Relaxed point defects in GaAlSb2 (I-42d)

Each is one defect in a periodic cell, named by the atoms that it adds and removes. Nearby atoms may have rearranged, and its site needn't be the most stable one. Unless it was free, the lattice is the bulk crystal's, which may come from another functional.

One Sb vacancy (Al12Ga12Sb23, charge +3), relaxed in r2SCAN+rVV10:
47
Lattice="3.0706 -9.2117 -6.1138 3.0706 9.2117 -6.1138 9.2117 -3.0706 6.1138" pbc="T T T"
Ga 6.167 -3.102 -9.208
Al 9.514 -0.285 -8.867
Ga 5.859 3.359 -8.874
Sb 4.561 -4.572 -7.669
Sb 7.618 -1.569 -7.618
Sb 4.569 1.504 -7.619
Al 6.45 -5.855 -6.407
Ga 9.223 -3.067 -6.102
Ga 3.098 -3.016 -6.124
Al 6.154 0.029 -6.082
Al 12.251 -0.021 -6.096
Ga 9.199 3.052 -6.059
Al 6.109 6.121 -6.083
Sb 4.594 -1.517 -4.59
Sb 10.703 -1.517 -4.573
Sb 7.7 1.528 -4.556
Sb 4.587 4.566 -4.587
Sb 7.713 -4.589 -4.512
Sb 13.809 -4.626 -4.543
Ga 9.282 -6.151 -3.074
Al 12.243 -3.054 -3.083
Al 6.122 -3.028 -3.064
Ga 3.051 0.025 -3.124
Al 12.27 3.049 -3.081
Al 6.155 3.069 -3.058
Ga 9.19 6.104 -3.079
Ga 9.209 0.004 -3.031
Sb 10.701 -10.709 -1.583
Sb 1.594 -1.552 -1.586
Sb 4.621 1.454 -1.555
Sb 7.711 -7.588 -1.51
Sb 4.658 -4.593 -1.485
Sb 10.755 -4.617 -1.533
Sb 7.68 -1.526 -1.533
Sb 10.751 1.522 -1.535
Sb 7.664 4.626 -1.518
Ga 11.982 5.837 -0.327
Al 9.196 -3.09 -0.028
Ga 6.198 0.009 -0.011
Ga 12.249 0.009 0.001
Al 9.208 3.062 -0.027
Sb 10.775 -7.662 1.454
Sb 7.667 -4.608 1.523
Sb 10.74 -1.55 1.489
Sb 4.645 -1.536 1.463
Sb 7.681 1.533 1.518
Al 9.233 -0.018 3.006

One Sb vacancy (Al12Ga12Sb23, charge -3), loosely relaxed in r2SCAN+rVV10:
47
Lattice="3.0706 -9.2117 -6.1138 3.0706 9.2117 -6.1138 9.2117 -3.0706 6.1138" pbc="T T T"
Ga 6.361 0.018 -11.958
Ga 6.36 2.816 -9.157
Ga 6.152 -3.091 -9.024
Sb 7.754 -1.291 -7.925
Sb 4.578 1.556 -7.6
Sb 4.694 -4.748 -7.499
Ga 9.139 -2.921 -6.249
Al 6.16 -0.069 -6.171
Ga 3.125 -3.169 -6.056
Ga 3.06 3.076 -6.072
Al 6.206 -6.383 -5.868
Sb 13.835 -4.683 -4.558
Sb 7.777 -4.578 -4.631
Sb 4.637 -1.571 -4.556
Sb 10.767 -1.526 -4.647
Sb 7.714 1.519 -4.626
Sb 4.597 4.632 -4.558
Al 4.858 -7.94 -4.279
Al 12.302 -3.092 -3.067
Ga 9.232 -0.028 -3.083
Al 6.164 3.049 -3.08
Ga 9.197 -6.176 -2.989
Al 6.181 -3.146 -3.038
Ga 3.118 -0.045 -2.995
Sb 7.482 -7.79 -1.777
Sb 4.618 -4.654 -1.477
Sb 10.815 -4.678 -1.499
Sb 1.551 -1.567 -1.478
Sb 7.742 -1.579 -1.518
Sb 4.693 1.486 -1.494
Sb 10.733 1.526 -1.518
Sb 7.66 4.658 -1.542
Sb 10.797 -10.839 -1.408
Al 9.182 -9.134 -0.115
Ga 6.261 -6.193 -0.059
Al 9.271 -3.128 0.034
Ga 6.151 -0.135 0.049
Al 9.167 3.066 0.021
Al 3.172 -3.04 0.056
Sb 10.837 -7.817 1.573
Sb 7.688 -4.636 1.567
Sb 10.782 -1.558 1.594
Sb 7.663 1.49 1.57
Sb 4.471 -1.357 1.666
Ga 6.126 -2.992 3.031
Al 9.286 -6.191 3.06
Al 9.213 -0.043 3.15

One Sb vacancy (Al12Ga12Sb23, charge +1), relaxed in r2SCAN+rVV10:
47
Lattice="3.0706 -9.2117 -6.1138 3.0706 9.2117 -6.1138 9.2117 -3.0706 6.1138" pbc="T T T"
Ga 6.195 -3.182 -9.007
Ga 5.916 3.325 -8.968
Sb 7.736 -1.337 -7.871
Sb 4.583 1.534 -7.635
Sb 4.715 -4.807 -7.399
Ga 9.15 -2.993 -6.253
Al 6.193 -0.004 -6.157
Al 12.199 -0.018 -6.183
Ga 3.162 -3.092 -6.124
Ga 9.218 3.029 -6.112
Al 6.151 6.15 -6.066
Al 6.051 -6.599 -5.638
Sb 7.675 -4.637 -4.649
Sb 4.646 -1.528 -4.596
Sb 10.694 -1.549 -4.63
Sb 7.677 1.532 -4.563
Sb 4.6 4.593 -4.56
Sb 13.835 -4.711 -4.47
Al 6.031 -8.745 -3.521
Ga 9.247 -6.074 -3.063
Al 6.206 -3.067 -3.094
Al 12.27 -3.049 -3.102
Ga 3.162 0.05 -3.067
Ga 9.228 0 -3.075
Al 12.252 3.075 -3.073
Al 6.122 3.053 -3.015
Sb 10.74 -10.733 -1.561
Sb 7.636 -7.632 -1.635
Sb 1.616 -1.551 -1.59
Sb 4.658 -4.584 -1.514
Sb 10.831 -4.635 -1.526
Sb 7.744 -1.548 -1.54
Sb 10.74 1.527 -1.53
Sb 7.672 4.638 -1.536
Sb 4.607 1.519 -1.418
Ga 12.036 5.824 -0.227
Al 9.273 -3.094 -0.009
Ga 6.219 -0.035 -0.024
Ga 12.268 0.03 0.016
Al 9.187 3.063 0
Sb 10.726 -7.667 1.424
Sb 7.646 -4.581 1.495
Sb 10.788 -1.541 1.542
Sb 4.591 -1.431 1.516
Sb 7.684 1.527 1.57
Ga 6.097 -3.048 3.03
Al 9.297 0.027 3.091

One Sb vacancy (Al12Ga12Sb23, charge -1), loosely relaxed in r2SCAN+rVV10:
47
Lattice="3.0706 -9.2117 -6.1138 3.0706 9.2117 -6.1138 9.2117 -3.0706 6.1138" pbc="T T T"
Ga 6.6 -0.048 -11.734
Ga 6.09 -3.157 -9.063
Sb 4.793 1.631 -7.877
Sb 7.679 -1.434 -7.821
Sb 4.611 -4.716 -7.462
Ga 9.19 -2.999 -6.221
Al 6.132 0.025 -6.208
Ga 3.167 3.054 -6.213
Al 6.14 6.113 -6.137
Al 5.797 -6.325 -5.517
Sb 10.74 -1.505 -4.652
Sb 13.829 -4.702 -4.555
Sb 7.678 -4.557 -4.609
Sb 4.614 -1.492 -4.599
Sb 7.627 1.549 -4.577
Sb 4.577 4.588 -4.569
Al 5.624 -8.914 -3.706
Ga 3.537 -6.155 -3.47
Al 12.327 -3.05 -3.111
Ga 9.207 0.013 -3.105
Ga 9.164 -6.11 -3.037
Al 6.188 -3.01 -3.042
Ga 3.089 0.006 -3.007
Al 6.036 3.033 -2.967
Ga 9.259 6.163 -2.961
Sb 7.478 -7.737 -1.758
Sb 4.645 -4.609 -1.561
Sb 10.752 -4.568 -1.56
Sb 1.535 -1.557 -1.538
Sb 7.701 -1.469 -1.504
Sb 10.75 1.502 -1.549
Sb 7.666 4.59 -1.518
Sb 10.925 -10.877 -1.345
Sb 4.438 1.556 -1.301
Al 9.186 -9.205 -0.163
Ga 6.151 -6.174 -0.042
Ga 12.269 -6.097 -0.018
Al 9.227 -3.052 0.018
Ga 6.102 -0.02 0.035
Al 9.194 3.012 0.03
Sb 10.77 -7.7 1.431
Sb 7.657 -4.614 1.512
Sb 10.829 -1.522 1.512
Sb 4.54 -1.501 1.561
Sb 7.641 1.501 1.599
Al 9.23 -6.166 3.051
Al 9.233 -0.049 3.126

One Sb vacancy (Al12Ga12Sb23, charge -2, atomic moments summing to 0.5 μB), loosely relaxed in r2SCAN+rVV10:
47
Lattice="3.0706 -9.2117 -6.1138 3.0706 9.2117 -6.1138 9.2117 -3.0706 6.1138" pbc="T T T"
Ga 6.437 0.03 -11.847
Ga 6.134 -3.119 -9.036
Sb 7.726 -1.296 -7.944
Sb 4.601 1.559 -7.674
Sb 4.702 -4.766 -7.459
Ga 9.17 -2.912 -6.268
Al 6.143 -0.034 -6.186
Ga 3.111 -3.145 -6.081
Ga 3.066 3.076 -6.105
Al 6.164 -6.412 -5.773
Sb 7.75 -4.546 -4.653
Sb 13.836 -4.694 -4.558
Sb 4.63 -1.556 -4.583
Sb 10.749 -1.511 -4.642
Sb 7.692 1.519 -4.619
Sb 4.587 4.605 -4.567
Al 5.136 -8.209 -4.051
Ga 3.341 -6.407 -3.142
Al 12.288 -3.101 -3.086
Ga 9.208 -0.017 -3.074
Al 6.147 3.051 -3.063
Ga 9.183 -6.139 -3.028
Al 6.175 -3.105 -3.048
Ga 3.116 -0.023 -3.01
Sb 7.466 -7.748 -1.796
Sb 10.787 -4.665 -1.511
Sb 4.614 -4.648 -1.523
Sb 7.714 -1.559 -1.503
Sb 1.546 -1.538 -1.498
Sb 4.651 1.504 -1.472
Sb 10.731 1.523 -1.529
Sb 7.668 4.637 -1.533
Sb 10.849 -10.849 -1.373
Al 9.171 -9.151 -0.134
Ga 6.212 -6.179 -0.052
Al 3.115 -3.053 0.033
Al 9.26 -3.108 0.029
Al 9.173 3.049 0.033
Ga 6.137 -0.083 0.058
Sb 10.834 -7.807 1.532
Sb 7.674 -4.625 1.543
Sb 10.792 -1.549 1.569
Sb 4.456 -1.375 1.636
Sb 7.666 1.49 1.591
Al 9.275 -6.184 3.065
Ga 6.144 -2.994 3.092
Al 9.234 -0.041 3.157

One Sb vacancy (Al12Ga12Sb23, charge -4, atomic moments summing to 0.4 μB), loosely relaxed in r2SCAN+rVV10:
47
Lattice="3.0706 -9.2117 -6.1138 3.0706 9.2117 -6.1138 9.2117 -3.0706 6.1138" pbc="T T T"
Ga 6.157 -3.057 -9.048
Sb 7.804 -1.286 -7.94
Sb 4.605 1.569 -7.637
Sb 4.709 -4.719 -7.512
Ga 9.104 -2.955 -6.235
Al 6.181 -0.059 -6.202
Ga 3.12 -3.157 -6.068
Ga 3.077 3.063 -6.081
Ga 3.328 -9.083 -5.821
Al 6.103 -6.411 -5.828
Sb 7.745 -4.623 -4.621
Sb 13.85 -4.647 -4.587
Sb 4.661 -1.57 -4.576
Sb 10.759 -1.546 -4.64
Sb 7.707 1.514 -4.614
Sb 4.6 4.619 -4.55
Al 4.953 -8.04 -4.162
Ga 3.321 -6.392 -3.149
Al 12.305 -3.093 -3.07
Ga 9.237 -0.033 -3.078
Al 6.159 3.039 -3.057
Ga 9.166 -6.203 -2.987
Al 6.186 -3.151 -3.035
Ga 3.13 -0.05 -3.003
Sb 7.452 -7.818 -1.755
Sb 10.801 -4.68 -1.511
Sb 4.597 -4.647 -1.494
Sb 7.728 -1.571 -1.506
Sb 1.546 -1.536 -1.461
Sb 4.653 1.505 -1.474
Sb 10.74 1.522 -1.513
Sb 7.668 4.645 -1.537
Sb 10.795 -10.836 -1.426
Al 9.171 -9.137 -0.114
Ga 6.238 -6.191 -0.061
Al 9.274 -3.125 0.028
Al 9.174 3.071 0.023
Al 3.163 -3.037 0.063
Ga 6.126 -0.118 0.061
Sb 10.819 -7.792 1.564
Sb 7.702 -4.652 1.552
Sb 10.786 -1.558 1.59
Sb 7.671 1.49 1.57
Sb 4.469 -1.372 1.693
Ga 6.133 -3.007 3.009
Al 9.297 -6.18 3.073
Al 9.222 -0.029 3.15

One Ga vacancy (Al12Ga11Sb24, charge -3), relaxed in r2SCAN+rVV10:
47
Lattice="3.0706 -9.2117 -6.1138 3.0706 9.2117 -6.1138 9.2117 -3.0706 6.1138" pbc="T T T"
Ga 6.03 -3.04 -9.236
Sb 7.677 -1.558 -7.704
Sb 4.603 1.547 -7.682
Sb 4.617 -4.64 -7.639
Al 6.151 -0.009 -6.156
Ga 3.082 -3.112 -6.111
Ga 9.222 -3.052 -6.142
Ga 3.069 3.05 -6.104
Al 6.081 -6.216 -6.025
Sb 4.408 -7.857 -4.784
Sb 14.006 -4.456 -4.766
Sb 7.701 -4.61 -4.603
Sb 4.603 -1.53 -4.593
Sb 10.776 -1.533 -4.6
Sb 7.694 1.535 -4.588
Sb 4.591 4.622 -4.585
Al 6.073 -9.125 -3.158
Ga 3.17 -6.211 -3.144
Al 12.352 -3.166 -3.142
Al 6.15 -3.08 -3.062
Ga 9.25 -0.001 -3.059
Ga 9.215 -6.149 -3.046
Ga 3.008 -0.113 -2.984
Al 6.135 3.079 -3.047
Sb 7.653 -7.675 -1.531
Sb 4.6 -4.629 -1.527
Sb 10.764 -4.612 -1.522
Sb 7.684 -1.516 -1.517
Sb 4.575 1.519 -1.533
Sb 10.756 1.553 -1.511
Sb 7.712 4.628 -1.535
Sb 10.888 -10.916 -1.342
Sb 1.377 -1.363 -1.338
Al 9.273 -9.243 -0.096
Al 3.006 -3.031 -0.099
Ga 6.172 -6.11 0.011
Al 9.218 -3.079 0.03
Ga 6.108 0.002 0.013
Al 9.262 3.132 0.087
Sb 10.75 -7.698 1.546
Sb 4.571 -1.554 1.519
Sb 7.673 1.529 1.528
Sb 7.67 -4.594 1.597
Sb 10.755 -1.54 1.584
Al 9.321 -6.086 3.13
Ga 6.189 -2.941 3.116
Al 9.111 -0.064 3.139

One Ga vacancy (Al12Ga11Sb24, charge -2, atomic moments summing to 0.5 μB), relaxed in r2SCAN+rVV10:
47
Lattice="3.0706 -9.2117 -6.1138 3.0706 9.2117 -6.1138 9.2117 -3.0706 6.1138" pbc="T T T"
Ga 6.028 -3.022 -9.235
Sb 7.673 -1.558 -7.702
Sb 4.609 1.541 -7.692
Sb 4.63 -4.623 -7.637
Al 6.142 -0.011 -6.152
Ga 3.08 -3.108 -6.109
Ga 9.215 -3.055 -6.137
Ga 3.081 3.055 -6.126
Al 6.09 -6.208 -6.019
Sb 4.409 -7.848 -4.795
Sb 14.009 -4.441 -4.79
Sb 7.703 -4.61 -4.597
Sb 4.601 -1.538 -4.591
Sb 10.761 -1.547 -4.583
Sb 7.685 1.528 -4.587
Sb 4.575 4.624 -4.584
Al 6.064 -9.12 -3.139
Ga 3.179 -6.213 -3.123
Al 12.356 -3.175 -3.138
Al 6.149 -3.079 -3.055
Ga 9.237 0.003 -3.052
Ga 9.217 -6.147 -3.033
Ga 3.027 -0.081 -3.002
Al 6.133 3.08 -3.049
Sb 7.672 -7.69 -1.529
Sb 4.59 -4.615 -1.52
Sb 10.768 -4.613 -1.522
Sb 7.684 -1.516 -1.518
Sb 4.581 1.527 -1.528
Sb 10.745 1.548 -1.51
Sb 7.701 4.614 -1.523
Sb 10.875 -10.9 -1.409
Sb 1.38 -1.359 -1.392
Al 9.275 -9.256 -0.025
Ga 6.156 -6.132 0.015
Al 9.222 -3.076 0.021
Al 3 -3.016 -0.046
Ga 6.114 0 0.012
Al 9.262 3.122 0.103
Sb 4.58 -1.534 1.538
Sb 7.659 1.525 1.536
Sb 10.772 -7.695 1.562
Sb 7.666 -4.608 1.564
Sb 10.774 -1.535 1.555
Al 9.281 -6.098 3.117
Ga 6.178 -3.002 3.103
Al 9.164 -0.048 3.115

One Al vacancy (Al11Ga12Sb24, charge -3), relaxed in r2SCAN+rVV10:
47
Lattice="3.0706 -9.2117 -6.1138 3.0706 9.2117 -6.1138 9.2117 -3.0706 6.1138" pbc="T T T"
Ga 6.147 -0.007 -12.194
Ga 6.266 -3.018 -9.104
Al 9.137 -0.089 -9.096
Ga 6.036 3.011 -9.099
Sb 4.614 -4.56 -7.637
Sb 4.778 1.38 -7.455
Sb 7.508 -1.391 -7.44
Ga 9.171 -3.019 -6.213
Ga 3.138 3.014 -6.212
Al 6.14 -6.151 -6.118
Al 12.252 0.007 -6.102
Al 6.142 6.107 -6.121
Ga 3.14 -3.002 -6.025
Ga 9.128 3.007 -6.039
Sb 4.779 -1.352 -4.778
Sb 7.504 1.335 -4.795
Sb 7.69 -4.579 -4.598
Sb 10.706 -1.548 -4.576
Sb 4.586 4.576 -4.583
Sb 4.591 -7.67 -4.541
Sb 13.837 -4.605 -4.521
Al 6.23 2.994 -3.157
Al 6.048 -3.02 -3.135
Ga 3.141 -0.095 -3.139
Ga 9.142 0.093 -3.145
Al 12.275 3.067 -3.054
Ga 9.215 6.127 -3.061
Ga 9.197 -6.122 -3.042
Al 12.343 -2.961 -2.998
Sb 4.613 -4.639 -1.551
Sb 7.673 -1.527 -1.577
Sb 4.603 1.527 -1.57
Sb 10.748 -10.756 -1.516
Sb 7.64 -7.66 -1.528
Sb 10.784 -4.61 -1.53
Sb 1.543 -1.512 -1.528
Sb 10.733 1.508 -1.527
Sb 7.67 4.59 -1.541
Al 9.219 -3.055 -0.024
Ga 6.134 -0.008 -0.034
Al 9.237 3.088 0.009
Sb 10.766 -7.671 1.523
Sb 7.664 -4.61 1.504
Sb 4.605 -1.53 1.535
Sb 10.79 -1.532 1.521
Sb 7.655 1.539 1.528
Al 9.235 0.003 3.055

One Al vacancy (Al11Ga12Sb24, charge -2, atomic moments summing to 0.5 μB), relaxed in r2SCAN+rVV10:
47
Lattice="3.0706 -9.2117 -6.1138 3.0706 9.2117 -6.1138 9.2117 -3.0706 6.1138" pbc="T T T"
Ga 6.149 -0.005 -12.201
Ga 6.234 -3.023 -9.113
Al 9.158 -0.062 -9.118
Ga 6.083 3.022 -9.112
Sb 4.608 -4.56 -7.639
Sb 7.517 -1.384 -7.492
Sb 4.743 1.403 -7.517
Ga 9.165 -3.004 -6.163
Al 6.151 -6.145 -6.136
Al 12.257 0.006 -6.105
Ga 3.131 3.012 -6.141
Al 6.142 6.108 -6.121
Ga 3.143 -3.018 -6.004
Ga 9.139 3.015 -6.033
Sb 4.775 -1.328 -4.809
Sb 7.507 1.34 -4.813
Sb 4.603 -7.664 -4.567
Sb 7.682 -4.578 -4.596
Sb 10.707 -1.526 -4.563
Sb 4.604 4.582 -4.566
Sb 13.835 -4.616 -4.549
Al 6.047 -3.002 -3.144
Ga 3.148 -0.106 -3.126
Ga 9.132 0.1 -3.124
Al 6.235 2.986 -3.143
Ga 9.217 6.127 -3.053
Ga 9.2 -6.126 -3.042
Al 12.319 -3.022 -3.01
Al 12.28 3.068 -3.043
Sb 4.626 -4.627 -1.553
Sb 7.668 -1.526 -1.578
Sb 4.61 1.517 -1.574
Sb 10.75 -10.758 -1.517
Sb 7.643 -7.649 -1.526
Sb 10.773 -4.633 -1.515
Sb 1.546 -1.513 -1.525
Sb 10.746 1.495 -1.526
Sb 7.658 4.606 -1.539
Al 9.216 -3.059 -0.021
Ga 6.128 -0.013 -0.025
Al 9.222 3.077 0.011
Sb 10.758 -7.68 1.533
Sb 7.665 -4.61 1.509
Sb 10.784 -1.551 1.537
Sb 4.61 -1.543 1.536
Sb 7.65 1.532 1.527
Al 9.23 0.006 3.059

One interstitial Sb atom (Al12Ga12Sb25, charge +1), relaxed in r2SCAN+rVV10:
49
Lattice="3.0706 -9.2117 -6.1138 3.0706 9.2117 -6.1138 9.2117 -3.0706 6.1138" pbc="T T T"
Ga 6.152 -3.06 -9.209
Al 9.15 0.093 -9.13
Ga 6.241 3.147 -8.076
Sb 4.594 -4.56 -7.708
Sb 7.65 -1.529 -7.664
Sb 4.471 1.427 -7.447
Al 6.235 -6.17 -6.326
Ga 9.2 -3.065 -6.173
Al 6.158 -0.079 -6.031
Ga 9.463 3.002 -5.869
Al 6.14 6.287 -5.907
Sb 4.739 -7.929 -4.981
Sb 7.669 -4.625 -4.683
Sb 10.698 -1.484 -4.672
Sb 13.855 -4.623 -4.649
Sb 4.541 -1.602 -4.587
Sb 7.763 1.486 -4.576
Sb 4.596 4.603 -4.575
Sb 3.831 -5.374 -4.3
Ga 9.243 -6.093 -3.191
Al 12.344 -2.965 -3.248
Al 6.015 -3.248 -3.092
Ga 3.088 0.003 -3.101
Al 6.226 3.079 -3.139
Ga 9.193 -0.082 -3.014
Al 12.396 2.957 -3.009
Sb 10.725 -4.441 -1.746
Sb 4.711 1.503 -1.672
Sb 10.733 -10.767 -1.595
Sb 7.642 -7.524 -1.637
Sb 1.647 -1.606 -1.576
Sb 7.591 -1.61 -1.571
Sb 7.693 4.634 -1.566
Sb 10.754 1.467 -1.537
Sb 4.881 -4.428 -0.95
Ga 12.235 -5.939 -0.256
Al 9.066 -9.249 -0.23
Ga 6.136 -0.014 -0.055
Al 9.222 3.067 -0.059
Al 9.207 -3.059 -0.048
Ga 12.199 0.014 0.105
Sb 10.528 -7.493 1.082
Sb 7.665 1.534 1.45
Sb 10.702 -1.548 1.565
Sb 4.642 -1.4 1.642
Sb 7.846 -4.599 1.667
Ga 6.153 -3.077 3.015
Al 9.176 0.031 3.026
Ga 9.143 -3.215 5.9

One interstitial Sb atom (Al12Ga12Sb25, charge +3), relaxed in r2SCAN+rVV10:
49
Lattice="3.0706 -9.2117 -6.1138 3.0706 9.2117 -6.1138 9.2117 -3.0706 6.1138" pbc="T T T"
Ga 6.254 -2.952 -9.017
Sb 4.731 1.417 -7.772
Sb 4.529 -4.599 -7.575
Sb 7.79 -1.468 -7.553
Ga 3.197 2.873 -6.285
Al 6.154 -6.18 -6.137
Ga 9.215 -3.089 -6.062
Al 6.16 -0.016 -6.071
Al 12.23 -0.006 -6.106
Sb 4.592 -7.689 -4.616
Sb 7.647 -4.61 -4.601
Sb 13.828 -4.583 -4.622
Sb 4.575 -1.552 -4.607
Sb 10.722 -1.545 -4.561
Sb 7.718 1.543 -4.593
Sb 4.629 4.571 -4.629
Al 6.164 -9.197 -3.113
Ga 3.109 -6.134 -3.109
Al 6.09 -3.098 -3.07
Al 12.223 -3.112 -3.055
Ga 9.143 -0.068 -3.072
Al 6.132 3.006 -3.068
Ga 9.153 -6.102 -3.041
Ga 3.12 -0.024 -3.047
Sb 7.67 -7.684 -1.552
Sb 1.535 -1.52 -1.578
Sb 7.621 -1.548 -1.551
Sb 10.755 1.474 -1.612
Sb 7.578 4.695 -1.629
Sb 10.62 -10.875 -1.461
Sb 4.587 -4.652 -1.527
Sb 10.696 -4.616 -1.52
Sb 4.608 1.51 -1.535
Al 9.093 3.157 -0.16
Al 3.073 -3.046 -0.068
Ga 6.145 -6.161 -0.042
Ga 12.185 -6.097 0.035
Al 9.132 -3.08 -0.035
Ga 0.054 -0.008 -0.049
Ga 6.119 -0.041 -0.044
Sb 10.74 -7.721 1.522
Sb 7.638 -4.637 1.505
Sb 10.741 -1.601 1.531
Sb 4.605 -1.54 1.498
Sb 10.775 1.52 1.516
Sb 7.59 1.558 1.51
Al 9.236 -6.122 3.004
Ga 6.118 -3.091 2.971
Al 9.043 -0.116 3.163

One interstitial Sb atom (Al12Ga12Sb25, charge -1), relaxed in r2SCAN+rVV10:
49
Lattice="3.0706 -9.2117 -6.1138 3.0706 9.2117 -6.1138 9.2117 -3.0706 6.1138" pbc="T T T"
Ga 6.11 -3.105 -9.114
Ga 5.861 3.35 -8.859
Sb 7.656 -1.501 -7.669
Sb 4.578 -4.634 -7.586
Sb 4.505 1.553 -7.56
Ga 9.264 -3.01 -6.173
Al 6.141 -6.179 -6.086
Ga 3.087 -3.045 -6.106
Al 6.127 0.007 -6.116
Al 6.005 6.38 -5.965
Sb 5.109 -8.66 -5.549
Sb 7.766 -4.558 -4.664
Sb 7.729 1.547 -4.658
Sb 4.604 -1.538 -4.566
Sb 10.741 -1.511 -4.591
Sb 4.551 4.63 -4.571
Sb 13.738 -4.69 -4.535
Sb 5.07 -6.618 -3.566
Al 12.185 2.92 -3.204
Ga 9.228 -6.132 -3.095
Al 6.108 -3.155 -3.07
Al 12.253 -3.06 -3.06
Ga 9.166 -0.022 -3.075
Al 6.196 3.079 -3.149
Al 6.105 -9.1 -3.041
Ga 3.065 -0.022 -3.024
Sb 1.415 -1.672 -1.707
Sb 10.668 -10.8 -1.566
Sb 4.678 1.565 -1.598
Sb 7.689 4.628 -1.572
Sb 7.763 -7.667 -1.505
Sb 10.745 -4.622 -1.53
Sb 7.642 -1.557 -1.548
Sb 10.689 1.493 -1.531
Sb 4.497 -4.381 -1.3
Ga 12.017 5.905 -0.18
Ga 6.137 -6.118 -0.102
Al 9.249 -9.244 0.004
Al 9.208 -3.072 -0.014
Ga 6.11 -0.036 -0.026
Al 9.141 3.037 -0.009
Ga 12.194 0.008 0.064
Sb 10.759 -7.695 1.471
Sb 7.671 -4.654 1.473
Sb 7.637 1.486 1.524
Sb 10.72 -1.555 1.583
Sb 4.658 -1.506 1.652
Ga 6.183 -3.145 2.974
Al 9.178 -0.022 3.092

One interstitial Sb atom (Al12Ga12Sb25, charge -3), loosely relaxed in r2SCAN+rVV10:
49
Lattice="3.0706 -9.2117 -6.1138 3.0706 9.2117 -6.1138 9.2117 -3.0706 6.1138" pbc="T T T"
Ga 6.202 -3.116 -9.276
Sb 4.711 -4.655 -7.727
Sb 7.735 -1.6 -7.723
Sb 4.637 1.436 -7.741
Al 6.256 -6.237 -6.281
Ga 9.264 -3.133 -6.177
Al 6.198 -0.075 -6.177
Ga 3.114 2.982 -6.202
Ga 9.16 3.003 -6.064
Ga 8.543 -8.017 -4.861
Sb 13.931 -4.653 -4.761
Sb 4.689 -7.708 -4.685
Sb 7.632 -4.616 -4.703
Sb 4.624 -1.596 -4.654
Sb 10.839 -1.62 -4.68
Sb 7.693 1.435 -4.554
Sb 4.644 4.512 -4.648
Sb 11.272 -6.649 -3.597
Al 6.24 -9.325 -3.201
Al 6.112 -3.17 -3.171
Ga 3.121 -6.24 -3.144
Al 12.302 -3.245 -3.141
Ga 9.285 -0.179 -3.106
Ga 3.168 -0.044 -3.134
Ga 9.166 6.052 -3.059
Al 6.105 2.954 -3.046
Ga 8.932 -5.91 -2.843
Sb 10.792 -10.768 -1.659
Sb 7.617 -1.63 -1.658
Sb 10.86 1.457 -1.67
Sb 4.612 -4.704 -1.577
Sb 1.604 -1.576 -1.623
Sb 7.591 -7.722 -1.499
Sb 4.721 1.317 -1.507
Sb 7.694 4.471 -1.52
Sb 10.685 -4.448 -1.357
Ga 12.36 -6.153 -0.166
Al 9.28 -9.248 -0.095
Ga 0.089 0.002 -0.116
Al 3.102 -3.124 -0.037
Al 9.211 2.835 -0.03
Al 9.132 -2.916 0.08
Sb 7.957 0.442 0.429
Sb 10.875 -7.721 1.404
Sb 4.742 -1.625 1.396
Sb 7.67 -4.648 1.513
Sb 10.839 -1.534 1.58
Al 9.314 -6.207 2.926
Al 9.174 0.077 2.886

One interstitial Sb atom (Al12Ga12Sb25, charge -2, atomic moments summing to 0.5 μB), loosely relaxed in r2SCAN+rVV10:
49
Lattice="3.0706 -9.2117 -6.1138 3.0706 9.2117 -6.1138 9.2117 -3.0706 6.1138" pbc="T T T"
Ga 6.17 -3.125 -9.268
Sb 4.647 1.441 -7.752
Sb 4.686 -4.645 -7.68
Sb 7.703 -1.627 -7.699
Al 6.263 -6.227 -6.236
Ga 9.255 -3.147 -6.171
Al 6.192 -0.065 -6.177
Ga 3.145 2.992 -6.214
Ga 9.172 3.034 -6.084
Sb 13.923 -4.662 -4.773
Sb 4.68 -7.714 -4.673
Sb 10.852 -1.627 -4.71
Sb 7.653 -4.599 -4.638
Sb 4.617 -1.571 -4.646
Sb 7.702 1.46 -4.587
Sb 4.634 4.525 -4.642
Sb 11.288 -6.673 -3.658
Al 6.184 -9.345 -3.165
Al 12.31 -3.237 -3.15
Ga 9.329 -0.13 -3.189
Ga 3.123 -6.225 -3.15
Al 6.094 -3.127 -3.134
Ga 3.167 -0.038 -3.107
Al 6.115 2.966 -3.067
Ga 9.169 6.062 -3.053
Ga 8.944 -5.986 -2.854
Sb 7.728 -1.606 -1.719
Sb 10.868 1.445 -1.687
Sb 10.788 -10.775 -1.648
Sb 4.602 -4.685 -1.573
Sb 1.597 -1.562 -1.615
Sb 7.573 -7.743 -1.497
Sb 4.72 1.349 -1.518
Sb 7.693 4.47 -1.526
Sb 10.692 -4.476 -1.386
Al 9.284 -9.24 -0.099
Ga 12.338 -6.141 -0.12
Ga 0.086 0.004 -0.109
Al 9.229 2.816 -0.073
Al 3.082 -3.117 -0.039
Al 9.175 -2.911 0.083
Sb 7.921 0.326 0.475
Ga 5.434 1.125 1.198
Sb 10.85 -7.712 1.423
Sb 4.69 -1.628 1.433
Sb 7.67 -4.621 1.506
Sb 10.881 -1.516 1.573
Al 9.302 -6.175 2.931
Al 9.206 0.039 2.923
